Relaxed point defects in Mg3ZnTe4 (Pmn21)

Each is one defect in a periodic cell, named by the atoms that it adds and removes. Nearby atoms may have rearranged, and its site needn't be the most stable one. Unless it was free, the lattice is the bulk crystal's, which may come from another functional.

Sb in place of one Te atom (Mg18SbTe23Zn6, charge +3), loosely relaxed in HSE06:
48
Lattice="0 7.8119 -7.3756 9.0239 0 -7.3756 -9.0239 -7.8119 -7.3756" pbc="T T T"
Zn -0.011 -1.254 -18.509
Mg 2.318 2.399 -18.536
Te -2.208 -2.518 -17.655
Te -0.031 1.304 -17.661
Sb 4.294 4.269 -16.267
Mg -2.34 -2.593 -14.875
Zn -4.553 1.312 -14.853
Mg -0.086 1.297 -14.894
Mg 2.199 -2.612 -14.791
Mg -0.017 -6.525 -14.699
Zn 4.626 1.19 -14.607
Mg 6.839 5.092 -14.566
Te 2.34 2.57 -14.108
Te -2.366 -5.226 -13.965
Te -4.567 -1.191 -13.978
Te -0.078 -1.301 -13.871
Te -2.366 2.543 -13.923
Mg 2.19 5.239 -13.372
Zn -0.621 -1.004 -11.376
Mg -2.303 -5.165 -11.195
Mg -4.655 -1.294 -11.208
Mg 2.283 2.492 -11.243
Mg -2.149 2.588 -11.17
Mg -6.778 -5.138 -11.144
Mg 4.562 6.618 -11.137
Mg 4.594 -1.294 -11.034
Mg 6.805 2.607 -11.013
Te 2.13 5.235 -10.421
Te -6.905 -2.511 -10.188
Te -2.339 -2.522 -10.207
Te 0.051 1.198 -10.215
Te -4.537 -6.433 -10.137
Te 4.499 1.306 -10.128
Te -4.41 1.398 -9.962
Te -2.141 5.167 -10.05
Zn 4.458 1.426 -7.49
Mg 2.234 5.226 -7.473
Mg -2.394 -2.644 -7.4
Mg 0.021 1.254 -7.405
Te 4.486 -1.204 -6.721
Te 2.289 2.597 -6.573
Te -6.691 -5.224 -6.508
Te -4.608 -1.294 -6.404
Te -0.168 -1.322 -6.392
Te -2.259 2.462 -6.407
Te 0.027 6.495 -6.406
Zn -0.01 -1.057 -3.792
Te 0.041 1.298 -2.739

Sb in place of one Te atom (Mg18SbTe23Zn6, charge +2, atomic moments summing to 0.5 μB), loosely relaxed in HSE06:
48
Lattice="0 7.8119 -7.3756 9.0239 0 -7.3756 -9.0239 -7.8119 -7.3756" pbc="T T T"
Mg 2.157 2.465 -18.684
Zn -0.014 -1.299 -18.527
Te 0.006 1.203 -17.483
Te -2.105 -2.55 -17.432
Mg 2.435 -2.755 -15.027
Mg -0.002 -6.626 -14.861
Zn -4.445 1.224 -14.836
Zn 4.541 1.35 -14.801
Mg 6.763 5.188 -14.791
Mg 0.086 1.232 -14.663
Mg -2.183 -2.718 -14.632
Te -4.429 -1.255 -13.919
Te -2.282 2.454 -13.882
Te -2.262 -5.343 -13.845
Te 2.36 2.484 -13.769
Te 0.322 -1.528 -13.673
Mg 2.307 5.208 -13.399
Sb 1.67 -2.272 -11.362
Mg 4.641 -1.124 -11.315
Mg -6.763 -5.22 -11.152
Mg -2.214 -5.233 -11.066
Mg -4.603 -1.127 -11.136
Mg -2.375 2.688 -11.123
Mg 2.241 2.52 -10.975
Mg 6.748 2.644 -11.036
Mg 4.658 6.595 -10.987
Te -6.846 -2.555 -10.363
Zn -0.333 -1.067 -10.317
Te 2.171 5.288 -10.35
Te -2.41 -2.566 -10.151
Te -2.268 5.3 -10.219
Te -4.502 -6.429 -10.089
Te -4.616 1.467 -10.08
Te 4.502 1.296 -10.005
Te -0.147 1.468 -10.027
Mg -2.267 -2.726 -7.373
Mg 2.315 5.22 -7.446
Zn 4.53 1.281 -7.333
Mg -0.016 1.365 -7.241
Te -6.667 -5.352 -6.665
Te -4.489 -1.222 -6.672
Te 2.369 2.584 -6.554
Te -0.053 -1.316 -6.469
Te 4.609 -1.205 -6.413
Te -2.37 2.588 -6.446
Te 0.021 6.431 -6.438
Zn -0.122 -1.241 -3.783
Te -0.01 1.236 -2.891

Sb in place of one Te atom (Mg18SbTe23Zn6, charge +1), loosely relaxed in HSE06:
48
Lattice="0 7.8119 -7.3756 9.0239 0 -7.3756 -9.0239 -7.8119 -7.3756" pbc="T T T"
Mg 2.036 2.641 -18.665
Zn -0.027 -1.311 -18.504
Te -2.115 -2.567 -17.414
Te 0.013 1.153 -17.448
Mg 2.45 -2.738 -14.968
Mg 0.024 -6.628 -14.863
Zn 4.553 1.336 -14.865
Zn -4.438 1.213 -14.832
Mg 6.766 5.194 -14.842
Mg -2.098 -2.704 -14.59
Mg 0.11 1.156 -14.619
Te -4.405 -1.278 -13.915
Te -2.258 2.447 -13.883
Te -2.236 -5.346 -13.822
Te 2.378 2.468 -13.752
Te 0.357 -1.544 -13.566
Mg 2.315 5.19 -13.408
Mg 4.37 -1.125 -11.313
Sb 1.772 -2.331 -11.2
Mg -6.746 -5.22 -11.126
Mg -4.614 -1.11 -11.118
Mg -2.4 2.715 -11.116
Mg -2.169 -5.23 -11.031
Mg 2.244 2.499 -10.951
Mg 6.751 2.648 -11.044
Mg 4.654 6.576 -10.979
Te 2.149 5.288 -10.35
Te -6.849 -2.56 -10.332
Zn -0.265 -1.114 -10.306
Te -2.402 -2.552 -10.177
Te -4.478 -6.446 -10.096
Te -4.68 1.51 -10.132
Te 4.535 1.331 -9.996
Te -0.164 1.454 -10.048
Mg -2.254 -2.731 -7.407
Mg 2.328 5.217 -7.439
Zn 4.553 1.29 -7.333
Mg -0.015 1.366 -7.266
Te -6.65 -5.374 -6.67
Te -4.433 -1.204 -6.703
Te -0.036 -1.319 -6.471
Te -2.37 2.6 -6.466
Te 2.376 2.577 -6.539
Te 4.615 -1.209 -6.407
Te 0.023 6.421 -6.436
Zn -0.171 -1.253 -3.787
Te -2.365 -2.456 -2.888
Te -0.005 1.231 -2.899

Sb in place of one Te atom (Mg18SbTe23Zn6, atomic moments summing to 0.5 μB), relaxed in HSE06:
48
Lattice="0 7.8119 -7.3756 9.0239 0 -7.3756 -9.0239 -7.8119 -7.3756" pbc="T T T"
Zn -0.006 -1.275 -18.461
Mg 2.241 2.62 -18.543
Te -2.183 -2.562 -17.561
Te -0.004 1.268 -17.561
Mg -0.024 -6.534 -14.759
Mg -2.289 -2.59 -14.768
Mg 2.242 -2.555 -14.767
Zn -4.503 1.319 -14.77
Zn 4.504 1.337 -14.754
Mg -0.003 1.282 -14.748
Mg 6.748 5.219 -14.741
Te -2.343 -5.239 -13.877
Te -4.528 -1.191 -13.866
Te -2.325 2.574 -13.862
Te 2.318 2.57 -13.853
Te -0.035 -1.326 -13.765
Mg -6.783 -5.189 -11.078
Mg -2.282 -5.202 -11.08
Zn -0.033 -1.463 -11.088
Mg 4.589 -1.366 -11.106
Mg -4.555 -1.203 -11.068
Mg 2.248 2.549 -11.054
Mg -2.197 2.569 -11.062
Mg 6.767 2.583 -11.067
Mg 4.515 6.545 -11.033
Te -2.28 -2.558 -10.186
Te -6.856 -2.53 -10.192
Te 0.021 1.112 -10.174
Te -2.122 5.213 -10.158
Te 2.2 5.217 -10.175
Te -4.531 -6.47 -10.055
Sb 2.187 -2.448 -10.095
Te 4.514 1.262 -10.063
Te -4.529 1.414 -10.056
Mg -2.267 -2.59 -7.389
Mg -0.004 1.254 -7.375
Zn 4.502 1.294 -7.39
Mg 2.255 5.219 -7.381
Mg 2.256 -2.558 -7.317
Te -6.709 -5.224 -6.553
Te -4.513 -1.194 -6.524
Te -2.322 2.566 -6.49
Te 2.318 2.564 -6.503
Te 4.527 -1.198 -6.443
Te -0.006 6.493 -6.372
Te -0.027 -1.323 -6.328
Zn 0.03 -1.303 -3.674
Te 0.004 1.222 -2.801
